Relaxed structures from a DFT study of CH3C(CH2)(CH3)N adsorbed on Si-terminated Mo5Si3(110)

They can include metastable forms and reference structures, such as a clean host or a free molecule. Learned potentials proposed many of the starting structures, and made any amorphous part.

A slab (C4H8Mo30NSi24), relaxed in rev-vdW-DF2 with the first 21 atoms held:
67
Lattice="10.0396 0 0 -0.743 10.012 0 0 0 22.5" pbc="T T F"
Si 9.141 0.834 6
Si 7.344 2.503 6
Si 5.547 4.172 6
Si 3.75 5.84 6
Si 1.953 7.509 6
Si 0.156 9.178 6
Mo 6.842 0.161 7.01
Mo 1.4 1.508 7.01
Mo 3.248 3.498 7.01
Mo 7.846 4.845 7.01
Mo -0.346 6.835 7.01
Mo 4.251 8.183 7.01
Si 4.121 0.834 7.129
Si 0.527 4.172 7.129
Si 6.973 7.509 7.129
Mo 8.93 2.409 8.058
Mo 5.758 2.597 8.058
Mo 5.335 5.746 8.058
Mo 2.164 5.935 8.058
Mo 1.741 9.083 8.058
Mo 8.61 9.272 8.058
Si 0.281 7.533 9.348
Mo 4.986 0.018 9.438
Si 0.774 0.828 9.39
Si 7.456 0.841 9.378
Mo 3.235 1.653 9.43
Mo 1.403 3.347 9.431
Si 3.882 4.168 9.383
Si 7.228 4.177 9.407
Mo -0.356 4.999 9.431
Si 3.601 7.525 9.385
Mo 6.072 8.34 9.414
Mo 7.833 6.7 9.489
Mo 8.924 2.439 10.707
Mo 5.75 2.599 10.734
Mo 5.353 5.788 10.736
Mo 2.168 5.898 10.718
Mo 8.558 9.26 10.731
Mo 1.711 9.081 10.785
Mo 6.814 0.147 11.731
Mo 3.206 3.453 11.734
Mo -0.306 6.761 11.654
Mo 4.275 8.184 11.738
Si 4.104 0.824 11.839
Mo 1.391 1.484 11.761
Si 0.53 4.137 11.82
Mo 7.825 4.854 11.853
Si 6.946 7.568 11.924
Si 9.131 0.905 12.7
Si 5.505 4.176 12.748
Si 3.736 5.821 12.745
Si 7.327 2.495 12.771
Si 1.965 7.469 12.755
Si -0.018 9.064 12.875
N 8.111 6.671 13.018
C 8.415 7.047 14.445
C 9.192 8.42 14.531
H 0.194 5.83 14.567
H 6.459 7.958 14.791
H 8.5 9.215 14.857
H 8.732 4.965 14.99
C 9.259 5.93 15.069
H 6.539 6.21 15.156
C 7.092 7.162 15.214
H -0.07 8.347 15.31
H 9.439 6.147 16.133
H 7.279 7.394 16.273

A slab (C4H8Mo30NSi24), relaxed in rev-vdW-DF2 with the first 21 atoms held:
67
Lattice="10.0396 0 0 -0.743 10.012 0 0 0 22.5" pbc="T T F"
Si 9.141 0.834 6
Si 7.344 2.503 6
Si 5.547 4.172 6
Si 3.75 5.84 6
Si 1.953 7.509 6
Si 0.156 9.178 6
Mo 6.842 0.161 7.01
Mo 1.4 1.508 7.01
Mo 3.248 3.498 7.01
Mo 7.846 4.845 7.01
Mo -0.346 6.835 7.01
Mo 4.251 8.183 7.01
Si 4.121 0.834 7.129
Si 0.527 4.172 7.129
Si 6.973 7.509 7.129
Mo 8.93 2.409 8.058
Mo 5.758 2.597 8.058
Mo 5.335 5.746 8.058
Mo 2.164 5.935 8.058
Mo 1.741 9.083 8.058
Mo 8.61 9.272 8.058
Mo 4.997 0.011 9.431
Si 0.765 0.834 9.385
Si 7.466 0.845 9.402
Mo 3.237 1.646 9.43
Mo 1.41 3.347 9.394
Si 3.881 4.173 9.399
Si 7.216 4.166 9.377
Mo -0.361 5.001 9.423
Mo 7.865 6.686 9.446
Si 0.282 7.507 9.403
Si 3.622 7.505 9.386
Mo 6.089 8.329 9.415
Mo 1.744 9.096 10.742
Mo 8.956 2.433 10.774
Mo 5.743 2.585 10.755
Mo 5.371 5.781 10.761
Mo 2.15 5.932 10.759
Mo 8.604 9.254 10.753
Mo 1.425 1.523 11.737
Mo 3.18 3.46 11.748
Si 0.588 4.115 11.729
Mo 4.264 8.211 11.739
Mo 6.811 0.104 11.756
Si 4.119 0.831 11.841
Mo 7.971 4.966 11.791
Si 6.932 7.55 11.8
Mo -0.38 6.829 11.862
Si 7.341 2.441 12.699
Si 5.452 4.168 12.682
Si 9.124 0.829 12.784
Si 3.743 5.839 12.774
Si 1.975 7.535 12.78
Si 0.171 9.211 12.791
N 6.966 3.953 13.621
C 8.877 5.535 13.866
H -0.219 5.034 14.125
H 8.933 6.574 14.246
H 6.335 6.487 14.496
C 7.712 4.796 14.622
H 8.969 3.124 15.226
C 6.739 5.791 15.248
C 8.294 3.865 15.684
H 5.898 5.265 15.726
H 7.26 6.385 16.013
H 7.486 3.328 16.205
H 8.871 4.444 16.42
